Relaxed structures: Fm-3m NaCl(100) on P4/nmm NdOBr(001)

5 cells of NaCl(100) on 5 of NdOBr(001), with [03-1] along [120]; the film is strained by +3.1% and +3.1% in the plane and −1.1% along its normal. The learned potential PET-MAD placed the film on the substrate, for up to three pairs of terminations. DFT then relaxed up to 6 Å on each side of the interface, with the rest of the substrate held and the rest of the film rigid, and the same atoms of each slab alone.

The interface (30 Br, 35 Cl, 35 Na, 30 Nd and 30 O atoms), relaxed in r2SCAN+rVV10:
160
Lattice="4.0469 8.0938 0 -8.0938 4.0469 0 0 0 53.76" pbc="T T F"
Br -6.072 4.049 6.604
Br -2.025 4.049 6.604
Br 2.022 4.049 6.604
Br -2.025 8.096 6.604
Br 2.022 8.096 6.604
Nd -4.046 2.024 8.232
Nd 0.001 2.024 8.232
Nd -4.046 6.071 8.232
Nd 0.001 6.071 8.232
Nd -4.046 10.118 8.232
O -2.019 2.025 9.468
O -8.09 4.048 9.47
O -4.043 4.048 9.47
O 0.004 4.049 9.47
O -6.066 6.071 9.468
O -2.019 6.071 9.468
O 2.028 6.071 9.468
O -4.043 8.095 9.47
O 0.004 8.095 9.47
O -2.019 10.118 9.468
Nd -6.069 4.049 10.71
Nd -2.022 4.049 10.71
Nd 2.025 4.049 10.71
Nd -2.022 8.096 10.71
Nd 2.025 8.096 10.71
Br -4.047 2.023 12.244
Br 0 2.023 12.244
Br -4.047 6.07 12.244
Br 0 6.07 12.244
Br -4.047 10.117 12.244
Br -6.07 4.047 14.356
Br -2.023 4.047 14.356
Br 2.023 4.047 14.356
Br -2.023 8.094 14.356
Br 2.023 8.094 14.356
Nd -4.047 2.023 15.87
Nd 0 2.023 15.87
Nd -4.047 6.07 15.87
Nd 0 6.07 15.87
Nd -4.047 10.117 15.87
O 0 0 17.05
O -2.023 2.023 17.05
O -4.047 4.047 17.05
O 0 4.047 17.05
O -6.07 6.07 17.05
O -2.023 6.07 17.05
O 2.023 6.07 17.05
O -4.047 8.094 17.05
O 0 8.094 17.05
O -2.023 10.117 17.05
Nd -6.07 4.047 18.23
Nd -2.023 4.047 18.23
Nd 2.023 4.047 18.23
Nd -2.023 8.094 18.23
Nd 2.023 8.094 18.23
Br -4.047 2.023 19.745
Br 0 2.023 19.745
Br -4.047 6.07 19.745
Br 0 6.07 19.745
Br -4.047 10.117 19.745
Br -6.07 4.047 21.857
Br -2.023 4.047 21.857
Br 2.023 4.047 21.857
Br -2.023 8.094 21.857
Br 2.023 8.094 21.857
Nd 0.002 2.022 23.376
Nd -4.049 6.072 23.375
Nd 0.001 6.07 23.375
Nd -4.048 10.117 23.377
Nd -0.002 10.116 23.368
O -2.022 2.026 24.541
O -4.049 4.049 24.54
O 0.002 8.091 24.544
O -2.026 10.114 24.542
O 0 0 24.558
O 0.003 4.049 24.563
O -6.073 6.072 24.564
O -2.023 6.07 24.554
O 2.025 6.068 24.564
O -4.051 8.091 24.561
Nd -6.067 4.041 25.732
Nd -2.031 4.044 25.723
Nd 2.024 4.046 25.731
Nd -2.02 8.096 25.73
Nd 2.02 8.1 25.729
Br -4.051 2.031 27.262
Br -0.052 2.028 27.347
Br -4.058 6.02 27.338
Br -3.992 10.098 27.341
Br 0.011 6.124 27.352
Cl -6.359 5.138 30.546
Cl -0.742 4.332 30.585
Cl 2.476 6.81 30.584
Cl -3.127 7.634 30.566
Na -1.119 1.53 30.661
Na -3.559 4.768 30.661
Na -0.316 7.184 30.66
Na -5.983 8.001 30.679
Cl 0.093 10.02 30.725
Na -2.753 10.427 30.657
Cl -1.109 1.523 33.394
Na -0.734 4.352 33.367
Cl -3.56 4.783 33.391
Na -6.385 5.159 33.355
Na 2.5 6.794 33.368
Cl -0.326 7.176 33.396
Na -3.142 7.605 33.36
Cl -5.984 7.995 33.382
Na 0.085 10.025 33.411
Cl -2.766 10.434 33.391
Na -1.131 1.526 36.142
Cl -0.726 4.358 36.142
Na -3.559 4.763 36.142
Cl -6.392 5.168 36.142
Cl 2.511 6.787 36.142
Na -0.322 7.191 36.142
Cl -3.154 7.596 36.142
Na -5.987 8.001 36.142
Cl 0.083 10.024 36.142
Na -2.75 10.429 36.142
Cl -1.131 1.526 38.889
Na -0.726 4.358 38.889
Cl -3.559 4.763 38.889
Na -6.392 5.168 38.889
Na 2.511 6.787 38.889
Cl -0.322 7.191 38.889
Na -3.154 7.596 38.889
Cl -5.987 8.001 38.889
Na 0.083 10.024 38.889
Cl -2.75 10.429 38.889
Na -1.131 1.526 41.635
Cl -0.726 4.358 41.635
Na -3.559 4.763 41.635
Cl -6.392 5.168 41.635
Cl 2.511 6.787 41.635
Na -0.322 7.191 41.635
Cl -3.154 7.596 41.635
Na -5.987 8.001 41.635
Cl 0.083 10.024 41.635
Na -2.75 10.429 41.635
Cl -1.13 1.524 44.373
Na -0.712 4.365 44.403
Cl -3.558 4.761 44.373
Na -6.378 5.174 44.403
Na 2.525 6.793 44.403
Cl -0.321 7.19 44.373
Na -3.14 7.603 44.403
Cl -5.987 7.999 44.373
Na 0.097 10.031 44.403
Cl -2.749 10.427 44.373
Na -1.125 1.526 47.081
Na -3.553 4.764 47.081
Na -0.316 7.192 47.081
Na -5.981 8.001 47.081
Na -2.744 10.43 47.081
Cl -0.722 4.356 47.182
Cl -6.388 5.166 47.182
Cl 2.516 6.785 47.182
Cl -3.15 7.594 47.182
Cl 0.088 10.022 47.182

The strained slab of Fm-3m NaCl(100) alone (35 Cl and 35 Na atoms), relaxed in r2SCAN+rVV10:
70
Lattice="4.0469 8.0938 0 -8.0938 4.0469 0 0 0 30.24" pbc="T T F"
Cl -0.722 4.355 6.826
Cl -6.385 5.165 6.834
Cl 2.517 6.786 6.83
Cl -3.15 7.591 6.832
Cl 0.087 10.02 6.828
Na -1.123 1.524 6.929
Na -3.55 4.762 6.932
Na -0.31 7.186 6.932
Na -5.978 8.001 6.929
Na -2.738 10.426 6.93
Cl -1.133 1.527 9.635
Na -0.727 4.362 9.599
Cl -3.561 4.758 9.636
Na -6.398 5.169 9.602
Na 2.515 6.785 9.6
Cl -0.324 7.189 9.633
Na -3.155 7.59 9.602
Cl -5.99 8.002 9.634
Na 0.081 10.022 9.6
Cl -2.753 10.427 9.634
Na -1.135 1.525 12.374
Cl -0.73 4.358 12.374
Na -3.563 4.762 12.374
Cl -6.396 5.167 12.374
Cl 2.507 6.786 12.374
Na -0.326 7.19 12.374
Cl -3.158 7.595 12.374
Na -5.991 8 12.374
Cl 0.079 10.023 12.374
Na -2.754 10.428 12.374
Cl -1.135 1.525 15.12
Na -0.73 4.358 15.12
Cl -3.563 4.762 15.12
Na -6.396 5.167 15.12
Na 2.507 6.786 15.12
Cl -0.326 7.19 15.12
Na -3.158 7.595 15.12
Cl -5.991 8 15.12
Na 0.079 10.023 15.12
Cl -2.754 10.428 15.12
Na -1.135 1.525 17.867
Cl -0.73 4.358 17.867
Na -3.563 4.762 17.867
Cl -6.396 5.167 17.867
Cl 2.507 6.786 17.867
Na -0.326 7.19 17.867
Cl -3.158 7.595 17.867
Na -5.991 8 17.867
Cl 0.079 10.023 17.867
Na -2.754 10.428 17.867
Cl -1.134 1.523 20.605
Na -0.716 4.364 20.635
Cl -3.562 4.761 20.605
Na -6.382 5.174 20.635
Na 2.522 6.792 20.635
Cl -0.325 7.189 20.605
Na -3.144 7.602 20.635
Cl -5.99 7.998 20.605
Na 0.093 10.03 20.635
Cl -2.753 10.426 20.605
Na -1.129 1.526 23.313
Na -3.557 4.763 23.313
Na -0.32 7.191 23.313
Na -5.985 8.001 23.313
Na -2.748 10.429 23.313
Cl -0.726 4.356 23.414
Cl -6.391 5.165 23.414
Cl 2.512 6.784 23.414
Cl -3.154 7.593 23.414
Cl 0.084 10.021 23.414
